Relaxed structures: Pa-3 RuSe2(100) on F-43m InP(100)

1 cell of RuSe2(100) on 2 of InP(100), with [001] along [001]; the film is strained by −1.2% and −1.2% in the plane and +0.6% along its normal. The learned potential PET-MAD placed the film on the substrate, for up to three pairs of terminations. DFT then relaxed up to 6 Å on each side of the interface, with the rest of the substrate held and the rest of the film rigid, and the same atoms of each slab alone.

The interface (16 In, 16 P, 16 Ru and 32 Se atoms), relaxed in r2SCAN+rVV10:
80
Lattice="4.162 4.162 0 -4.162 4.162 0 0 0 60.48" pbc="T T F"
In -0.001 0.005 7.651
P 0.001 2.387 7.858
P 0.001 5.946 7.856
In -2.08 6.242 9.411
In 2.078 6.242 9.412
P -2.088 4.161 10.899
P 2.088 4.16 10.9
In 0 0 12.363
In 0 4.162 12.363
P 0 2.081 13.834
P 0 6.243 13.834
In -2.081 2.081 15.306
In 2.081 2.081 15.306
P -2.081 4.162 16.777
P 2.081 4.162 16.777
In 0 0 18.249
In 0 4.162 18.249
P 0 2.081 19.72
P 0 6.243 19.72
In -2.081 2.081 21.192
In 2.081 2.081 21.192
P -2.081 4.162 22.663
P 2.081 4.162 22.663
In 0 0 24.135
In 0 4.162 24.135
P 0.017 2.089 25.588
P -0.06 6.233 25.628
In -2.071 2.123 27.018
In 2.008 2.1 27.184
P 2.543 4.244 28.547
P -2.19 4.08 28.637
In 0.15 4.469 28.989
Se 0.57 1.842 30.428
Se -0.355 6.927 30.464
Ru -2.539 3.923 31.12
Ru 1.718 3.857 31.132
Se -1.4 1.846 31.816
Se -0.392 4.971 31.921
Se 1.679 2.93 33.407
Se -3.467 3.928 33.404
Ru -0.402 1.851 34.126
Ru -0.391 6.006 34.153
Se -1.485 3.929 34.866
Se 1.69 4.928 34.858
Se 0.592 1.854 36.395
Se -0.397 7.009 36.399
Ru -2.48 3.934 37.124
Ru 1.681 3.931 37.122
Se -1.393 1.847 37.849
Se -0.399 5.019 37.849
Se 1.682 2.936 39.392
Se -3.47 3.93 39.394
Ru -0.398 1.85 40.116
Ru -0.396 6.015 40.118
Se -1.483 3.936 40.844
Se 1.683 4.926 40.842
Se 0.592 1.854 42.386
Se -0.397 7.009 42.39
Ru -2.48 3.934 43.114
Ru 1.681 3.931 43.113
Se -1.393 1.847 43.839
Se -0.399 5.019 43.84
Se 1.682 2.936 45.383
Se -3.47 3.93 45.385
Ru -0.398 1.85 46.107
Ru -0.396 6.015 46.109
Se -1.483 3.936 46.835
Se 1.683 4.926 46.833
Se 0.613 1.857 48.379
Se -0.393 7.027 48.381
Ru -2.472 3.936 49.111
Ru 1.687 3.937 49.111
Se -1.403 1.847 49.818
Se -0.402 5.008 49.817
Se 1.647 2.898 51.436
Se -3.512 3.896 51.436
Ru -0.507 1.832 51.962
Ru -0.417 5.904 51.962
Se -1.503 3.917 52.816
Se 1.664 4.91 52.817

The strained slab of Pa-3 RuSe2(100) alone (16 Ru and 32 Se atoms), relaxed in r2SCAN+rVV10:
48
Lattice="4.162 4.162 0 -4.162 4.162 0 0 0 35.84" pbc="T T F"
Se 0.582 1.84 6.739
Se -0.419 7.002 6.739
Ru 1.641 3.84 7.562
Ru -2.581 3.9 7.563
Se -1.444 1.811 8.145
Se -0.448 4.978 8.146
Se 1.664 2.92 9.714
Se -3.501 3.924 9.715
Ru -0.414 1.85 10.431
Ru -0.409 6.008 10.432
Se -1.495 3.928 11.169
Se 1.669 4.925 11.168
Se 0.583 1.85 12.699
Se -0.407 7.005 12.703
Ru -2.49 3.93 13.428
Ru 1.672 3.927 13.426
Se -1.402 1.844 14.153
Se -0.408 5.016 14.154
Se 1.673 2.932 15.697
Se -3.479 3.926 15.699
Ru -0.407 1.847 16.421
Ru -0.406 6.011 16.422
Se -1.492 3.932 17.148
Se 1.674 4.923 17.147
Se 0.583 1.85 18.69
Se -0.407 7.005 18.694
Ru -2.49 3.93 19.419
Ru 1.672 3.927 19.417
Se -1.402 1.844 20.144
Se -0.408 5.016 20.145
Se 1.673 2.932 21.688
Se -3.479 3.926 21.689
Ru -0.407 1.847 22.412
Ru -0.406 6.011 22.413
Se -1.492 3.932 23.139
Se 1.674 4.923 23.138
Se 0.603 1.853 24.684
Se -0.402 7.024 24.685
Ru -2.481 3.932 25.415
Ru 1.678 3.933 25.415
Se -1.412 1.843 26.122
Se -0.411 5.004 26.122
Se 1.638 2.894 27.741
Se -3.521 3.892 27.74
Ru -0.516 1.828 28.266
Ru -0.426 5.9 28.267
Se -1.512 3.913 29.12
Se 1.655 4.906 29.121

The interface (16 In, 16 P, 16 Ru and 32 Se atoms), relaxed in r2SCAN+rVV10:
80
Lattice="4.162 4.162 0 -4.162 4.162 0 0 0 60.48" pbc="T T F"
P 0.004 6.188 6.665
In -1.606 6.25 8.488
In 1.603 6.253 8.498
P -2.086 4.17 9.899
P 2.081 4.167 9.896
In -0.003 0.025 11.395
In -0.002 4.137 11.39
P 0 2.081 12.859
P 0 6.243 12.859
In -2.081 2.081 14.331
In 2.081 2.081 14.331
P -2.081 4.162 15.802
P 2.081 4.162 15.802
In 0 0 17.273
In 0 4.162 17.273
P 0 2.081 18.745
P 0 6.243 18.745
In -2.081 2.081 20.216
In 2.081 2.081 20.216
P -2.081 4.162 21.688
P 2.081 4.162 21.688
In 0 0 23.16
In 0 4.162 23.16
P 0 2.081 24.631
P 0 6.243 24.631
In 2.07 2.095 26.104
In 2.086 6.165 26.119
P -1.83 4.141 27.504
P 1.924 4.122 27.686
In 0.126 0.203 28.588
In -0.088 4.588 29.54
P -0.511 2.054 30.13
Se 2.206 3.102 31.407
Se -2.938 4.104 31.375
Ru -0.876 1.066 32.09
Ru -0.905 5.224 32.12
Se 1.187 6.289 32.809
Se 0.213 3.155 32.88
Se 3.29 4.196 34.413
Se -1.872 5.199 34.388
Ru -2.951 3.112 35.11
Ru 1.204 3.112 35.127
Se -0.872 2.022 35.843
Se 0.122 5.199 35.84
Se 2.206 3.108 37.38
Se -2.946 4.102 37.384
Ru -0.867 1.023 38.107
Ru -0.866 5.188 38.108
Se 0.221 3.102 38.833
Se 1.215 6.274 38.834
Se 3.296 4.19 40.377
Se -1.856 5.184 40.379
Ru -2.945 3.108 41.103
Ru 1.216 3.105 41.101
Se -0.865 2.019 41.827
Se 0.131 5.191 41.829
Se 2.206 3.108 43.371
Se -2.946 4.102 43.375
Ru -0.867 1.023 44.098
Ru -0.866 5.188 44.099
Se 0.221 3.102 44.824
Se 1.215 6.274 44.825
Se 3.296 4.19 46.368
Se -1.856 5.184 46.37
Ru -2.945 3.108 47.094
Ru 1.216 3.105 47.092
Se -0.865 2.019 47.818
Se 0.131 5.191 47.82
Se 2.227 3.112 49.364
Se -2.941 4.12 49.365
Ru -0.861 1.029 50.096
Ru -0.858 5.19 50.095
Se 0.211 3.102 50.803
Se 1.212 6.262 50.802
Se 3.261 4.152 52.421
Se -1.898 5.151 52.42
Ru -2.965 2.996 52.947
Ru 1.107 3.087 52.947
Se -0.884 2.002 53.802
Se 0.111 5.171 53.801
